Relaxed structures from a DFT study of Rh(CH2CHCH2)(CO) adsorbed on Si-terminated MnP-type RhSi(011) (axes b < a < c)

They can include metastable forms and reference structures, such as a clean host or a free molecule. Learned potentials proposed many of the starting structures, and made any amorphous part.

A slab (C4H5ORh49Si48), relaxed in rev-vdW-DF2 with the first 48 atoms held:
107
Lattice="13.2151 0 0 -5.5688 11.9845 0 0 0 22.5" pbc="T T F"
Si 12.645 1.027 6
Si 5.431 1.414 6
Si 7.949 4.023 6
Si 0.735 4.41 6
Si 3.253 7.019 6
Si 9.255 7.406 6
Si -1.443 10.016 6
Si 4.559 10.403 6
Rh 10.353 0.718 6.726
Rh 1.421 2.201 6.726
Rh 5.657 3.714 6.726
Rh 9.94 5.197 6.726
Rh 0.961 6.71 6.726
Rh 5.244 8.194 6.726
Rh -3.735 9.707 6.726
Rh 0.548 11.19 6.726
Rh 3.475 0.243 6.992
Rh 7.711 1.756 6.992
Rh -1.221 3.239 6.992
Rh 3.015 4.752 6.992
Rh 7.298 6.235 6.992
Rh -1.681 7.748 6.992
Rh 2.602 9.231 6.992
Rh 6.838 10.744 6.992
Si 3.701 2.543 7.718
Si 9.702 2.93 7.718
Si -0.995 5.539 7.718
Si 5.006 5.926 7.718
Si 7.524 8.535 7.718
Si 0.31 8.922 7.718
Si 2.828 11.531 7.718
Si -4.386 11.918 7.718
Si 0.161 2.173 8.795
Si 6.162 2.559 8.795
Si 8.68 5.169 8.795
Si 1.466 5.556 8.795
Si 3.984 8.165 8.795
Si -3.23 8.552 8.795
Si -0.712 11.161 8.795
Si 5.289 11.548 8.795
Rh 6.848 0.35 9.521
Rh 11.084 1.863 9.521
Rh 2.152 3.346 9.521
Rh 6.388 4.859 9.521
Rh -2.544 6.343 9.521
Rh 1.692 7.856 9.521
Rh 5.975 9.339 9.521
Rh -3.004 10.852 9.521
Rh 4.22 1.395 9.734
Rh 8.441 2.926 9.729
Rh 3.748 5.919 9.737
Rh 8.045 7.379 9.732
Rh -0.955 8.912 9.735
Rh 3.363 10.399 9.747
Rh 7.563 11.91 9.695
Rh -0.476 4.389 9.762
Si 9.106 0.735 10.484
Si 1.917 1.083 10.489
Si 4.434 3.703 10.49
Si 10.443 4.074 10.512
Si -0.277 6.706 10.481
Si 5.768 7.068 10.504
Si 8.267 9.688 10.453
Si 1.054 10.076 10.465
Si 11.7 0.795 11.564
Si 5.604 0.472 11.668
Si 0.93 3.459 11.661
Si 7.014 3.812 11.677
Si 9.421 6.447 11.688
Si 2.308 6.773 11.662
Si 4.773 9.381 11.654
Si -2.416 9.772 11.681
Rh 6.82 10.584 12.134
Rh 2.428 9.142 12.237
Rh 3.294 0.156 12.252
Rh 7.716 1.574 12.275
Rh -1.373 3.112 12.295
Rh 3.02 4.57 12.267
Rh 7.119 6.187 12.302
Rh -1.699 7.561 12.264
Rh 4.145 11.551 12.434
Rh 5.022 2.645 12.513
Rh 9.234 4.137 12.524
Rh 0.312 5.63 12.491
Rh 4.524 7.158 12.483
Rh 8.791 8.624 12.478
Rh -0.173 10.152 12.475
Rh 0.739 1.182 12.567
Si 0.536 7.942 13.029
Si 1.834 11.325 13.018
Si 2.726 2.342 13.067
Si 5.247 4.961 13.078
Si -1.989 5.314 13.058
Si -4.205 10.923 13.062
Si 9.86 1.942 13.243
Si 6.49 8.416 13.308
Rh 11.634 0.698 14.084
H 4.319 10.194 14.759
C 6.161 9.06 15.12
C -0.653 1.891 15.18
C 5.322 10.288 15.196
H 7.14 9.205 15.606
H 5.622 8.256 15.655
O -0.137 2.628 15.908
C 5.583 11.421 15.944
H 10.313 0.068 16.248
H 6.47 11.453 16.583

A slab (C4H5ORh49Si48), relaxed in rev-vdW-DF2 with the first 48 atoms held:
107
Lattice="13.2151 0 0 -5.5688 11.9845 0 0 0 22.5" pbc="T T F"
Si 12.645 1.027 6
Si 5.431 1.414 6
Si 7.949 4.023 6
Si 0.735 4.41 6
Si 3.253 7.019 6
Si 9.255 7.406 6
Si -1.443 10.016 6
Si 4.559 10.403 6
Rh 10.353 0.718 6.726
Rh 1.421 2.201 6.726
Rh 5.657 3.714 6.726
Rh 9.94 5.197 6.726
Rh 0.961 6.71 6.726
Rh 5.244 8.194 6.726
Rh -3.735 9.707 6.726
Rh 0.548 11.19 6.726
Rh 3.475 0.243 6.992
Rh 7.711 1.756 6.992
Rh -1.221 3.239 6.992
Rh 3.015 4.752 6.992
Rh 7.298 6.235 6.992
Rh -1.681 7.748 6.992
Rh 2.602 9.231 6.992
Rh 6.838 10.744 6.992
Si 3.701 2.543 7.718
Si 9.702 2.93 7.718
Si -0.995 5.539 7.718
Si 5.006 5.926 7.718
Si 7.524 8.535 7.718
Si 0.31 8.922 7.718
Si 2.828 11.531 7.718
Si -4.386 11.918 7.718
Si 0.161 2.173 8.795
Si 6.162 2.559 8.795
Si 8.68 5.169 8.795
Si 1.466 5.556 8.795
Si 3.984 8.165 8.795
Si -3.23 8.552 8.795
Si -0.712 11.161 8.795
Si 5.289 11.548 8.795
Rh 6.848 0.35 9.521
Rh 11.084 1.863 9.521
Rh 2.152 3.346 9.521
Rh 6.388 4.859 9.521
Rh -2.544 6.343 9.521
Rh 1.692 7.856 9.521
Rh 5.975 9.339 9.521
Rh -3.004 10.852 9.521
Rh 4.229 1.396 9.713
Rh 8.442 2.926 9.73
Rh -0.475 4.391 9.75
Rh 3.745 5.913 9.737
Rh 8.047 7.385 9.729
Rh -0.956 8.918 9.733
Rh 7.561 11.9 9.72
Rh 3.363 10.411 9.765
Si 1.937 1.076 10.442
Si 9.102 0.743 10.485
Si 4.431 3.698 10.485
Si 10.447 4.079 10.507
Si -0.28 6.712 10.482
Si 5.758 7.065 10.48
Si 8.274 9.69 10.497
Si 1.044 10.079 10.469
Si 11.692 0.787 11.571
Si 4.732 9.386 11.629
Si 5.616 0.47 11.661
Si 0.923 3.465 11.668
Si 7.016 3.776 11.669
Si 9.439 6.462 11.678
Si 2.311 6.774 11.662
Si -2.452 9.819 11.75
Rh 3.298 0.18 12.199
Rh 2.419 9.144 12.237
Rh 6.81 10.52 12.225
Rh 7.746 1.571 12.297
Rh -1.375 3.135 12.286
Rh 3.012 4.562 12.265
Rh 7.138 6.155 12.259
Rh -1.694 7.581 12.272
Rh 0.695 1.152 12.448
Rh 4.157 11.543 12.44
Rh 5.022 2.635 12.506
Rh 9.234 4.155 12.517
Rh 0.316 5.641 12.492
Rh 4.536 7.147 12.505
Rh 8.832 8.638 12.515
Rh -0.175 10.165 12.486
Si 2.706 2.31 13.036
Si 5.244 4.933 13.05
Si -1.982 5.328 13.044
Si 0.531 7.951 13.034
Si 1.835 11.326 13.042
Si 6.54 8.319 13.071
Si 9.91 1.984 13.255
Si -4.227 10.987 13.332
Rh 11.653 0.562 14.073
C 4.976 11.437 15.073
H 0.581 2.06 15.21
C -4.292 11.248 15.253
H -3.37 11.8 15.503
C 0.066 0.025 15.739
C -0.155 1.396 15.663
H -4.248 10.268 15.752
O 4.357 10.748 15.771
H 12.342 1.864 16.338
H 7.078 11.45 16.432

A slab (C4H5ORh49Si48), relaxed in rev-vdW-DF2 with the first 48 atoms held:
107
Lattice="13.2151 0 0 -5.5688 11.9845 0 0 0 22.5" pbc="T T F"
Si 12.645 1.027 6
Si 5.431 1.414 6
Si 7.949 4.023 6
Si 0.735 4.41 6
Si 3.253 7.019 6
Si 9.255 7.406 6
Si -1.443 10.016 6
Si 4.559 10.403 6
Rh 10.353 0.718 6.726
Rh 1.421 2.201 6.726
Rh 5.657 3.714 6.726
Rh 9.94 5.197 6.726
Rh 0.961 6.71 6.726
Rh 5.244 8.194 6.726
Rh -3.735 9.707 6.726
Rh 0.548 11.19 6.726
Rh 3.475 0.243 6.992
Rh 7.711 1.756 6.992
Rh -1.221 3.239 6.992
Rh 3.015 4.752 6.992
Rh 7.298 6.235 6.992
Rh -1.681 7.748 6.992
Rh 2.602 9.231 6.992
Rh 6.838 10.744 6.992
Si 3.701 2.543 7.718
Si 9.702 2.93 7.718
Si -0.995 5.539 7.718
Si 5.006 5.926 7.718
Si 7.524 8.535 7.718
Si 0.31 8.922 7.718
Si 2.828 11.531 7.718
Si -4.386 11.918 7.718
Si 0.161 2.173 8.795
Si 6.162 2.559 8.795
Si 8.68 5.169 8.795
Si 1.466 5.556 8.795
Si 3.984 8.165 8.795
Si -3.23 8.552 8.795
Si -0.712 11.161 8.795
Si 5.289 11.548 8.795
Rh 6.848 0.35 9.521
Rh 11.084 1.863 9.521
Rh 2.152 3.346 9.521
Rh 6.388 4.859 9.521
Rh -2.544 6.343 9.521
Rh 1.692 7.856 9.521
Rh 5.975 9.339 9.521
Rh -3.004 10.852 9.521
Rh 4.223 1.387 9.733
Rh 8.437 2.92 9.734
Rh -0.463 4.404 9.741
Rh 3.741 5.918 9.698
Rh 8.044 7.388 9.734
Rh -0.95 8.918 9.73
Rh 7.571 11.911 9.736
Rh 3.346 10.38 9.762
Si 9.115 0.713 10.48
Si 1.946 1.077 10.504
Si 4.443 3.694 10.457
Si 10.446 4.084 10.465
Si -0.282 6.724 10.483
Si 5.742 7.075 10.486
Si 8.257 9.696 10.489
Si 1.052 10.065 10.514
Si 2.302 6.785 11.564
Si 5.595 0.458 11.69
Si 11.699 0.779 11.66
Si 0.947 3.393 11.654
Si 6.978 3.778 11.681
Si 9.429 6.462 11.668
Si 4.752 9.452 11.659
Si -2.378 9.806 11.677
Rh 2.995 4.592 12.143
Rh -1.395 3.15 12.235
Rh 3.296 0.198 12.307
Rh 7.693 1.568 12.263
Rh 7.121 6.149 12.251
Rh -1.678 7.565 12.271
Rh 2.448 9.1 12.303
Rh 6.842 10.56 12.267
Rh 0.321 5.559 12.436
Rh 0.698 1.161 12.474
Rh 4.966 2.635 12.489
Rh 9.22 4.16 12.477
Rh 8.847 8.637 12.511
Rh -0.159 10.129 12.525
Rh 4.134 11.622 12.491
Rh 4.565 7.178 12.561
Si 9.928 1.949 13.029
Si -1.986 5.33 13.024
Si 5.193 4.934 13.054
Si 6.552 8.334 13.064
Si -4.146 10.954 13.076
Si 1.834 11.306 13.056
Si 2.658 2.441 13.309
Si 0.454 7.935 13.255
Rh 2.241 6.685 14.058
C 2.134 2.994 15.122
H 1.064 2.738 15.187
C 3.188 7.849 15.17
C 2.37 4.392 15.553
H 0.35 5.1 15.578
H 2.698 2.318 15.789
C 1.397 5.353 15.765
H 3.391 4.629 15.871
O 3.71 8.581 15.9
H 1.575 6.138 16.502

A slab (C4H5ORh49Si48), relaxed in rev-vdW-DF2 with the first 48 atoms held:
107
Lattice="13.2151 0 0 -5.5688 11.9845 0 0 0 22.5" pbc="T T F"
Si 12.645 1.027 6
Si 5.431 1.414 6
Si 7.949 4.023 6
Si 0.735 4.41 6
Si 3.253 7.019 6
Si 9.255 7.406 6
Si -1.443 10.016 6
Si 4.559 10.403 6
Rh 10.353 0.718 6.726
Rh 1.421 2.201 6.726
Rh 5.657 3.714 6.726
Rh 9.94 5.197 6.726
Rh 0.961 6.71 6.726
Rh 5.244 8.194 6.726
Rh -3.735 9.707 6.726
Rh 0.548 11.19 6.726
Rh 3.475 0.243 6.992
Rh 7.711 1.756 6.992
Rh -1.221 3.239 6.992
Rh 3.015 4.752 6.992
Rh 7.298 6.235 6.992
Rh -1.681 7.748 6.992
Rh 2.602 9.231 6.992
Rh 6.838 10.744 6.992
Si 3.701 2.543 7.718
Si 9.702 2.93 7.718
Si -0.995 5.539 7.718
Si 5.006 5.926 7.718
Si 7.524 8.535 7.718
Si 0.31 8.922 7.718
Si 2.828 11.531 7.718
Si -4.386 11.918 7.718
Si 0.161 2.173 8.795
Si 6.162 2.559 8.795
Si 8.68 5.169 8.795
Si 1.466 5.556 8.795
Si 3.984 8.165 8.795
Si -3.23 8.552 8.795
Si -0.712 11.161 8.795
Si 5.289 11.548 8.795
Rh 6.848 0.35 9.521
Rh 11.084 1.863 9.521
Rh 2.152 3.346 9.521
Rh 6.388 4.859 9.521
Rh -2.544 6.343 9.521
Rh 1.692 7.856 9.521
Rh 5.975 9.339 9.521
Rh -3.004 10.852 9.521
Rh 4.229 1.41 9.744
Rh 8.433 2.922 9.727
Rh -0.467 4.396 9.725
Rh 3.746 5.912 9.729
Rh -0.95 8.91 9.739
Rh 3.35 10.382 9.73
Rh 7.56 11.916 9.732
Rh 8.032 7.381 9.779
Si 10.471 4.067 10.448
Si 9.142 0.713 10.491
Si 1.919 1.09 10.469
Si 4.411 3.721 10.507
Si -0.265 6.699 10.493
Si 5.741 7.065 10.507
Si 8.237 9.716 10.468
Si 1.06 10.069 10.483
Si 5.604 0.427 11.643
Si 6.958 3.76 11.557
Si 9.486 6.486 11.627
Si 0.9 3.46 11.666
Si 2.329 6.783 11.658
Si 4.737 9.447 11.667
Si -2.38 9.775 11.666
Si 11.62 0.834 11.754
Rh 3.293 0.155 12.242
Rh 7.681 1.557 12.22
Rh -1.395 3.163 12.237
Rh 2.999 4.569 12.282
Rh -1.673 7.575 12.281
Rh 2.449 9.15 12.257
Rh 6.811 10.576 12.264
Rh 9.272 4.191 12.45
Rh 7.232 6.096 12.404
Rh 0.688 1.164 12.481
Rh 4.989 2.576 12.482
Rh 0.326 5.641 12.513
Rh 4.567 7.113 12.531
Rh 8.821 8.635 12.466
Rh -0.154 10.149 12.506
Rh 4.122 11.63 12.495
Si 2.682 2.33 13.05
Si 6.516 8.345 13.049
Si -4.171 10.94 13.022
Si -1.968 5.318 13.063
Si 0.559 7.937 13.056
Si 1.835 11.331 13.061
Si 9.829 2.004 13.349
Si 5.082 4.927 13.339
Rh 7.058 3.847 13.977
C 7.921 5.55 14.394
O 8.434 6.205 15.228
H 6.779 1.396 15.335
C 9.534 2.1 15.263
H 9.447 1.063 15.628
C 6.996 2.411 15.671
H 10.432 2.542 15.721
C 8.306 2.896 15.681
H 6.248 2.865 16.326
H 8.514 3.776 16.293
